Relaxed structures: Pm-3m Ba3SnO(100) on C2/m Ni3Sn4(100)

3 cells of Ba3SnO(100) on 4 of Ni3Sn4(100), with [010] along [001]; the film is strained by −0.9% and −4.4% in the plane and +2.2% along its normal. The learned potential PET-MAD placed the film on the substrate, for up to three pairs of terminations. DFT then relaxed up to 6 Å on each side of the interface, with the rest of the substrate held and the rest of the film rigid, and the same atoms of each slab alone.

The interface (27 Ba, 24 Ni, 9 O and 41 Sn atoms), relaxed in r2SCAN+rVV10:
101
Lattice="0 5.2005 0 -16.1625 0 0 0 0 40.32" pbc="T T F"
Sn -14.145 0.593 6.832
Sn -10.104 0.593 6.832
Sn -6.063 0.593 6.832
Sn -2.023 0.593 6.832
Sn -12.126 3.583 7.767
Sn -8.085 3.583 7.767
Sn -4.044 3.583 7.767
Sn -0.004 3.583 7.767
Ni -12.125 1.033 8.55
Ni -8.085 1.033 8.55
Ni -4.044 1.033 8.55
Ni -0.004 1.033 8.55
Ni -14.143 4.712 9.284
Ni -10.102 4.712 9.284
Ni -6.061 4.712 9.284
Ni -2.021 4.712 9.284
Sn -14.145 2.146 9.731
Sn -10.104 2.146 9.731
Sn -6.064 2.146 9.731
Sn -2.023 2.146 9.731
Sn -12.123 4.986 10.899
Sn -8.082 4.986 10.899
Sn -4.042 4.986 10.899
Sn -0.001 4.986 10.899
Ni -14.143 3.622 11.777
Ni -10.102 3.622 11.777
Ni -6.062 3.622 11.777
Ni -2.021 3.622 11.777
Sn -12.123 2.247 12.632
Sn -8.08 2.251 12.636
Sn -0.005 2.25 12.638
Sn -4.04 2.274 12.661
Sn -14.142 5.107 13.758
Sn -10.106 5.108 13.756
Sn -6.039 5.141 13.778
Sn -2.044 5.139 13.778
Ni -14.143 2.562 14.344
Ni -10.103 2.564 14.346
Ni -6.056 2.627 14.36
Ni -2.027 2.625 14.367
Ni -12.123 1.028 14.971
Ni -8.053 1.068 14.984
Ni -4.042 1.116 15.008
Ni -0.032 1.066 14.987
Sn -16.15 3.692 15.748
Sn -8.098 3.698 15.743
Sn -12.123 3.613 15.811
Sn -4.041 3.809 15.843
Sn -14.14 1.188 16.611
Sn -10.104 1.185 16.61
Sn -2.037 1.449 16.68
Sn -6.052 1.47 16.674
Ni -12.121 0.177 17.585
Ni -8.003 0.231 17.56
Ni -0.073 0.226 17.559
Ni -4.054 0.454 17.739
Ba -14.599 3.352 19.14
Ba -9.621 3.352 19.133
Ba -4.018 3.141 19.364
Sn -6.56 0.569 19.593
Sn -1.475 0.578 19.61
Sn -12.105 0.715 19.992
Ba -4.019 0.647 22.122
Ba -14.886 0.682 22.139
Ba -9.299 0.682 22.11
O -9.367 3.288 22.35
Ba -6.711 3.254 22.34
O -4.024 3.253 22.335
Ba -1.328 3.254 22.334
O -14.841 3.288 22.354
Ba -12.096 3.27 22.392
Sn -12.101 0.679 25.026
Sn -6.714 0.679 25.026
Sn -1.327 0.679 25.026
Ba -14.795 3.279 25.026
Ba -9.408 3.279 25.026
Ba -4.02 3.279 25.026
Ba -14.795 0.679 27.805
Ba -9.408 0.679 27.805
Ba -4.02 0.679 27.805
O -14.795 3.279 27.805
Ba -12.101 3.279 27.805
O -9.408 3.279 27.805
Ba -6.714 3.279 27.805
O -4.02 3.279 27.805
Ba -1.327 3.279 27.805
Ba -14.794 3.273 30.586
Ba -9.407 3.273 30.586
Ba -4.019 3.273 30.586
Sn -12.104 0.676 30.729
Sn -6.717 0.676 30.729
Sn -1.329 0.676 30.729
O -14.8 3.27 33.159
Ba -12.104 3.278 33.247
O -9.412 3.27 33.159
Ba -6.716 3.278 33.247
O -4.025 3.27 33.159
Ba -1.329 3.278 33.247
Ba -14.799 0.676 33.528
Ba -9.412 0.676 33.528
Ba -4.024 0.676 33.528

The strained slab of Pm-3m Ba3SnO(100) alone (27 Ba, 9 O and 9 Sn atoms), relaxed in r2SCAN+rVV10:
45
Lattice="0 5.2005 0 -16.1625 0 0 0 0 28" pbc="T T F"
Ba -14.796 3.309 6.907
Ba -9.409 3.309 6.897
Ba -4.024 3.309 6.901
Sn -12.101 0.709 7.432
Sn -6.716 0.709 7.431
Sn -1.329 0.709 7.433
Ba -14.796 0.708 9.844
Ba -9.408 0.708 9.839
Ba -4.023 0.708 9.842
O -14.796 3.308 9.815
O -9.409 3.308 9.827
O -4.021 3.308 9.823
Ba -12.101 3.308 9.868
Ba -6.716 3.308 9.868
Ba -1.328 3.308 9.867
Sn -12.101 0.706 12.657
Sn -6.713 0.706 12.657
Sn -1.326 0.706 12.657
Ba -14.794 3.306 12.657
Ba -9.407 3.306 12.657
Ba -4.019 3.306 12.657
Ba -14.794 0.706 15.436
Ba -9.407 0.706 15.436
Ba -4.019 0.706 15.436
O -14.794 3.306 15.436
Ba -12.101 3.306 15.436
O -9.407 3.306 15.436
Ba -6.713 3.306 15.436
O -4.019 3.306 15.436
Ba -1.326 3.306 15.436
Ba -14.793 3.3 18.218
Ba -9.406 3.3 18.218
Ba -4.019 3.3 18.218
Sn -12.103 0.703 18.36
Sn -6.716 0.703 18.36
Sn -1.328 0.703 18.36
O -14.799 3.297 20.79
O -9.411 3.297 20.79
O -4.024 3.297 20.79
Ba -12.103 3.305 20.878
Ba -6.715 3.305 20.878
Ba -1.328 3.305 20.878
Ba -14.798 0.703 21.16
Ba -9.411 0.703 21.16
Ba -4.023 0.703 21.16

The interface (27 Ba, 24 Ni, 9 O and 41 Sn atoms), relaxed in r2SCAN+rVV10:
101
Lattice="0 5.2005 0 -16.1625 0 0 0 0 40.32" pbc="T T F"
Sn -14.144 3.26 6.612
Sn -10.103 3.26 6.612
Sn -6.062 3.26 6.612
Sn -2.022 3.26 6.612
Ni -12.124 2.052 7.529
Ni -8.083 2.052 7.529
Ni -4.043 2.052 7.529
Ni -0.002 2.052 7.529
Sn -14.142 0.588 8.194
Sn -10.102 0.588 8.194
Sn -6.061 0.588 8.194
Sn -2.021 0.588 8.194
Sn -12.123 3.597 9.409
Sn -8.082 3.597 9.409
Sn -4.042 3.597 9.409
Sn -0.001 3.597 9.409
Ni -12.124 0.982 9.954
Ni -8.083 0.982 9.954
Ni -4.043 0.982 9.954
Ni -0.002 0.982 9.954
Ni -14.143 4.711 10.723
Ni -10.102 4.711 10.723
Ni -6.062 4.711 10.723
Ni -2.021 4.711 10.723
Sn -14.145 2.104 11.237
Sn -10.105 2.104 11.237
Sn -6.064 2.104 11.237
Sn -2.023 2.104 11.237
Sn -16.147 5.021 12.388
Sn -12.113 5.027 12.428
Sn -8.092 5.027 12.428
Sn -4.058 5.021 12.388
Ni -2.021 3.642 13.166
Ni -14.119 3.636 13.263
Ni -10.102 3.631 13.305
Ni -6.085 3.636 13.263
Sn -16.14 2.272 13.985
Sn -4.062 2.272 13.985
Sn -12.114 2.258 14.129
Sn -8.089 2.258 14.129
Sn -2.019 5.066 15.216
Sn -14.165 5.044 15.385
Sn -6.037 5.043 15.384
Sn -10.101 5.043 15.468
Ni -2.02 2.474 15.552
Ni -14.212 2.491 15.781
Ni -5.99 2.491 15.781
Ni -10.101 2.493 15.875
Ni -3.987 1.001 16.251
Ni -0.052 1.001 16.251
Ni -12.169 0.986 16.393
Ni -8.032 0.985 16.393
Sn -3.776 3.538 17.122
Sn -0.262 3.538 17.122
Sn -12.224 3.513 17.24
Sn -7.978 3.512 17.239
Ba -14.805 0.946 18.909
Ba -5.401 0.947 18.904
Ba -10.101 0.94 19.064
Sn -2.019 3.591 19.605
Sn -12.634 3.554 20.069
Sn -7.568 3.554 20.069
Ba -15.53 3.569 22.172
Ba -4.676 3.57 22.169
Ba -2.02 0.982 22.346
Ba -10.102 3.562 22.428
Ba -12.782 0.965 22.531
Ba -7.419 0.963 22.532
O -15.502 0.968 22.572
O -4.69 0.967 22.573
O -10.096 0.963 22.679
Ba -15.484 0.964 25.198
Ba -10.097 0.964 25.198
Ba -4.709 0.964 25.198
Sn -12.79 3.565 25.198
Sn -7.403 3.565 25.198
Sn -2.015 3.565 25.198
O -15.484 0.964 27.977
Ba -12.79 0.964 27.977
O -10.097 0.964 27.977
Ba -7.403 0.964 27.977
O -4.709 0.964 27.977
Ba -2.015 0.964 27.977
Ba -15.484 3.565 27.977
Ba -10.097 3.565 27.977
Ba -4.709 3.565 27.977
Ba -15.483 0.958 30.758
Ba -10.096 0.958 30.758
Ba -4.708 0.958 30.758
Sn -12.793 3.562 30.9
Sn -7.406 3.562 30.9
Sn -2.018 3.562 30.9
O -15.489 0.955 33.33
O -10.101 0.955 33.33
O -4.714 0.955 33.33
Ba -12.793 0.963 33.418
Ba -7.405 0.963 33.418
Ba -2.018 0.963 33.418
Ba -15.488 3.562 33.7
Ba -10.101 3.562 33.7
Ba -4.713 3.562 33.7

The interface (27 Ba, 24 Ni, 9 O and 41 Sn atoms), relaxed in r2SCAN+rVV10:
101
Lattice="0 5.2005 0 -16.1625 0 0 0 0 40.32" pbc="T T F"
Sn -12.124 3.753 6.68
Sn -8.084 3.753 6.68
Sn -4.043 3.753 6.68
Sn -0.003 3.753 6.68
Ni -12.122 1.063 7.465
Ni -8.081 1.063 7.465
Ni -4.041 1.063 7.465
Ni 0 1.063 7.465
Ni -14.144 4.776 8.136
Ni -10.104 4.776 8.136
Ni -6.063 4.776 8.136
Ni -2.022 4.776 8.136
Sn -14.144 2.205 8.432
Sn -10.104 2.205 8.432
Sn -6.063 2.205 8.432
Sn -2.022 2.205 8.432
Sn -12.122 4.99 9.751
Sn -8.082 4.99 9.751
Sn -4.041 4.99 9.751
Sn -0.001 4.99 9.751
Ni -14.142 3.611 10.585
Ni -10.101 3.611 10.585
Ni -6.061 3.611 10.585
Ni -2.02 3.611 10.585
Sn -12.122 2.22 11.392
Sn -8.081 2.22 11.392
Sn -4.041 2.22 11.392
Sn 0 2.22 11.392
Sn -10.115 5.15 12.59
Sn -14.129 5.15 12.59
Sn -6.051 5.165 12.577
Sn -2.03 5.165 12.577
Ni -14.128 2.507 13.067
Ni -10.116 2.507 13.067
Ni -6.056 2.548 13.068
Ni -2.026 2.548 13.068
Ni -16.153 1.068 13.911
Ni -8.091 1.067 13.912
Ni -4.04 1.111 13.894
Ni -12.122 1.054 13.987
Sn -16.139 3.628 14.313
Sn -8.105 3.626 14.312
Sn -12.122 3.613 14.352
Sn -4.04 3.699 14.423
Sn -6.033 1.407 15.557
Sn -2.048 1.407 15.557
Sn -14.159 1.411 15.694
Sn -10.085 1.409 15.694
Ni -8.029 5.148 16.223
Ni -0.053 5.15 16.224
Ni -12.123 5.102 16.292
Ni -4.04 0.023 16.392
Sn -6.013 3.866 17.131
Sn -2.067 3.866 17.131
Sn -14.225 3.956 17.278
Sn -10.021 3.955 17.277
Ba -7.411 1.365 18.921
Ba -0.689 1.363 18.934
Ba -12.126 1.437 19.027
Sn -4.042 4.566 19.218
Sn -14.665 3.974 20.078
Sn -9.585 3.975 20.078
Ba -6.698 3.999 22.147
Ba -1.373 3.999 22.164
Ba -4.041 1.437 22.28
Ba -12.12 3.985 22.413
Ba -14.79 1.377 22.488
Ba -9.45 1.377 22.49
O -6.695 1.396 22.488
O -1.401 1.396 22.487
O -12.129 1.384 22.624
Ba -12.126 1.394 25.145
Ba -6.738 1.394 25.145
Ba -1.351 1.394 25.145
Sn -14.819 3.994 25.145
Sn -9.432 3.994 25.145
Sn -4.044 3.994 25.145
Ba -14.819 1.394 27.925
O -12.126 1.394 27.925
Ba -9.432 1.394 27.925
O -6.738 1.394 27.925
Ba -4.044 1.394 27.925
O -1.351 1.394 27.925
Ba -12.126 3.994 27.925
Ba -6.738 3.994 27.925
Ba -1.351 3.994 27.925
Ba -12.125 1.387 30.706
Ba -6.737 1.387 30.706
Ba -1.35 1.387 30.706
Sn -14.822 3.991 30.848
Sn -9.434 3.991 30.848
Sn -4.047 3.991 30.848
O -12.13 1.384 33.278
O -6.743 1.384 33.278
O -1.355 1.384 33.278
Ba -14.822 1.392 33.366
Ba -9.434 1.392 33.366
Ba -4.047 1.392 33.366
Ba -12.13 3.991 33.648
Ba -6.742 3.991 33.648
Ba -1.355 3.991 33.648
